Relaxed surfaces of BaKVS4 (Pnma)

Miller indices refer to the conventional cell with roughly a = 9.1 Å, b = 6.8 Å, c = 12.3 Å. A slab's termination, or an adsorbate's site, needn't be the most stable one. Unless it was free, the lattice is the bulk crystal's, which may come from another functional.

A (001) slab (4 Ba, 4 K, 16 S and 4 V atoms), relaxed in r2SCAN+rVV10:
28
Lattice="6.6975 0 0 0 9.1407 0 0 0 25.9471" pbc="T T F"
S 3.382 6.121 8.107
S 6.664 6.121 8.107
Ba 5.023 8.739 8.115
S 1.674 0.014 8.768
S 5.023 2.604 8.752
K 1.674 3.401 8.982
V 1.674 6.984 9.005
V 5.023 2.172 10.847
K 5.023 5.862 11.134
S 1.674 6.442 11.097
S 5.023 0.027 11.189
S 0.028 3.04 11.766
S 3.321 3.04 11.766
Ba 1.674 0.28 12.017
Ba 1.674 4.851 13.93
S 0.028 7.61 14.181
S 3.321 7.61 14.181
K 5.023 1.292 14.813
S 1.674 1.871 14.85
S 5.023 4.598 14.758
V 5.023 6.742 15.1
V 1.674 2.413 16.942
K 1.674 7.971 16.965
S 1.674 4.585 17.179
S 5.023 7.174 17.195
S 3.382 1.55 17.84
S 6.664 1.55 17.84
Ba 5.023 4.169 17.832

A (210) slab (12 Ba, 12 K, 48 S and 12 V atoms), relaxed in r2SCAN+rVV10 with the first 28 atoms held:
84
Lattice="12.0974 0 0 0 16.2166 0 0 0 28.3998" pbc="T T F"
S 4.204 0.894 12.95
S 1.157 2.919 12.893
S 1.844 9.002 12.95
S 4.892 11.027 12.893
Ba 8.098 6.88 13.03
Ba 10.048 14.988 13.03
V 11.177 2.616 13.337
S 4.88 6.702 13.29
V 6.969 10.724 13.337
S 1.169 14.811 13.29
S 10.253 4.504 13.6
S 7.893 12.612 13.6
K 7.21 2.122 14.061
K 10.936 10.23 14.061
K 1.161 5.986 14.339
K 4.888 14.095 14.339
S 4.204 3.605 14.799
S 1.844 11.713 14.799
S 10.929 1.406 15.11
V 5.129 5.492 15.063
S 7.217 9.514 15.11
V 0.92 13.601 15.063
Ba 2.049 1.229 15.37
Ba 4 9.337 15.37
S 7.205 5.19 15.507
S 10.253 7.214 15.45
S 10.941 13.298 15.507
S 7.893 15.323 15.45
S 8.432 4.151 8.105
S 9.714 12.26 8.105
S 5.167 5.255 8.963
S 0.882 13.363 8.963
Ba 8 1.477 9.508
V 7.204 5.164 9.523
Ba 10.147 9.585 9.508
V 10.942 13.273 9.523
S 4.868 1.241 9.61
S 1.181 9.35 9.61
S 7.976 7.146 9.809
S 10.17 15.255 9.809
K 1.376 0.013 10.446
K 10.851 4.861 10.408
K 4.673 8.121 10.446
K 7.295 12.969 10.408
S 1.899 6.128 10.937
S 4.15 14.237 10.937
V 0.979 8.015 11.286
V 5.069 16.123 11.286
S 7.314 4.053 11.412
S 10.832 12.162 11.412
S 10.286 1.705 11.64
Ba 4.129 3.824 11.573
S 7.86 9.813 11.64
Ba 1.92 11.932 11.573
S 10.995 7.721 11.772
S 7.151 15.829 11.772
S 4.947 0.388 16.628
S 1.102 8.496 16.628
Ba 10.177 4.285 16.827
S 4.237 6.404 16.76
Ba 7.969 12.393 16.827
S 1.811 14.512 16.76
S 1.266 4.055 16.987
S 4.783 12.163 16.987
V 7.028 0.094 17.114
V 11.118 8.202 17.114
S 7.948 1.98 17.463
S 10.199 10.088 17.463
K 4.802 3.247 17.992
K 7.425 8.096 17.954
K 1.247 11.356 17.992
K 10.721 16.204 17.954
S 1.927 0.962 18.591
S 4.122 9.07 18.591
S 10.917 6.867 18.79
S 7.229 14.975 18.79
V 1.156 2.944 18.877
Ba 1.951 6.631 18.892
V 4.893 11.052 18.877
Ba 4.098 14.739 18.892
S 11.215 2.853 19.437
S 6.931 10.962 19.437
S 2.384 3.957 20.294
S 3.665 12.065 20.294

A (101) slab (8 Ba, 8 K, 32 S and 8 V atoms), relaxed in r2SCAN+rVV10:
56
Lattice="6.6975 0 0 0 15.1625 0 0 0 30.1576" pbc="T T F"
S 3.387 14.791 7.951
S 6.66 14.791 7.951
K 5.023 6.489 8.267
S 1.674 7.084 8.558
V 1.674 14.518 9.133
K 5.023 12.459 9.572
Ba 5.023 1.427 9.947
S 3.388 4.339 9.961
S 6.658 4.339 9.961
S 1.674 12.46 9.956
V 1.674 5.58 10.109
Ba 1.674 9.407 10.644
S 1.674 0.823 10.748
S 5.023 8.694 10.708
S 1.674 6.55 12.056
S 5.023 14.235 12.225
Ba 5.023 5.721 12.368
V 5.023 9.63 12.693
S 5.023 2.568 12.866
S 0.036 10.846 12.941
S 3.313 10.846 12.941
Ba 1.674 13.693 12.869
K 1.674 2.869 13.28
V 5.023 0.608 13.747
S 5.023 8.173 14.251
K 1.674 8.382 14.773
S 0.033 0.395 14.983
S 3.316 0.395 14.983
S 3.382 5.115 15.175
S 6.665 5.115 15.175
K 5.023 12.291 15.385
S 1.674 12.5 15.906
V 1.674 4.902 16.41
K 5.023 2.642 16.878
S 3.384 9.826 17.216
S 6.662 9.826 17.216
S 1.674 2.943 17.292
Ba 5.023 6.98 17.288
V 1.674 11.043 17.465
Ba 1.674 14.952 17.79
S 1.674 6.438 17.933
S 5.023 14.123 18.102
S 5.023 4.687 19.41
S 1.674 11.979 19.449
Ba 5.023 11.266 19.514
V 5.023 15.093 20.049
S 0.039 1.172 20.197
S 3.31 1.172 20.197
Ba 1.674 4.083 20.21
S 5.023 8.213 20.202
K 1.674 8.214 20.585
V 5.023 6.155 21.025
S 5.023 13.589 21.6
K 1.674 14.184 21.891
S 0.038 5.882 22.207
S 3.311 5.882 22.207

A (010) slab (8 Ba, 8 K, 32 S and 8 V atoms), relaxed in r2SCAN+rVV10:
56
Lattice="9.1407 0 0 0 12.0974 0 0 0 29.2621" pbc="T T F"
S 1.547 7.888 7.977
S 6.118 10.259 7.977
S 6.312 1.289 9.567
S 1.741 4.76 9.567
V 2.264 6.882 9.635
K 7.714 7.757 9.586
K 3.144 10.39 9.586
V 6.835 11.264 9.635
S 4.418 7.081 9.82
S 8.988 11.065 9.82
Ba 0.078 2.102 9.978
Ba 4.648 3.947 9.978
S 2.954 1.502 11.016
S 7.524 4.547 11.016
S 1.39 7.793 11.392
S 5.96 10.353 11.392
V 2.186 0.857 12.915
V 6.757 5.192 12.915
Ba 4.18 8.085 12.934
Ba 8.751 10.061 12.934
K 5.854 1.081 12.952
S 0.049 1.205 13.027
S 4.62 4.844 13.027
K 1.284 4.967 12.952
S 7.195 7.266 13.102
S 2.625 10.88 13.102
S 3.116 1.901 14.493
S 7.686 4.148 14.493
S 1.454 7.95 14.769
S 6.025 10.197 14.769
S 6.516 1.217 16.16
S 1.945 4.832 16.16
S 4.521 7.253 16.235
S 9.091 10.893 16.235
Ba 0.39 2.036 16.329
Ba 4.96 4.012 16.329
V 2.384 6.906 16.347
K 7.857 7.13 16.31
K 3.286 11.016 16.31
V 6.954 11.241 16.347
S 3.181 1.744 17.87
S 7.751 4.305 17.87
S 1.616 7.551 18.246
S 6.187 10.595 18.246
Ba 4.492 8.151 19.285
Ba 9.063 9.995 19.285
S 0.152 1.032 19.442
S 4.723 5.016 19.442
V 2.306 0.833 19.627
V 6.876 5.215 19.627
K 5.997 1.708 19.676
K 1.427 4.341 19.676
S 7.399 7.338 19.695
S 2.829 10.808 19.695
S 3.023 1.839 21.285
S 7.593 4.21 21.285
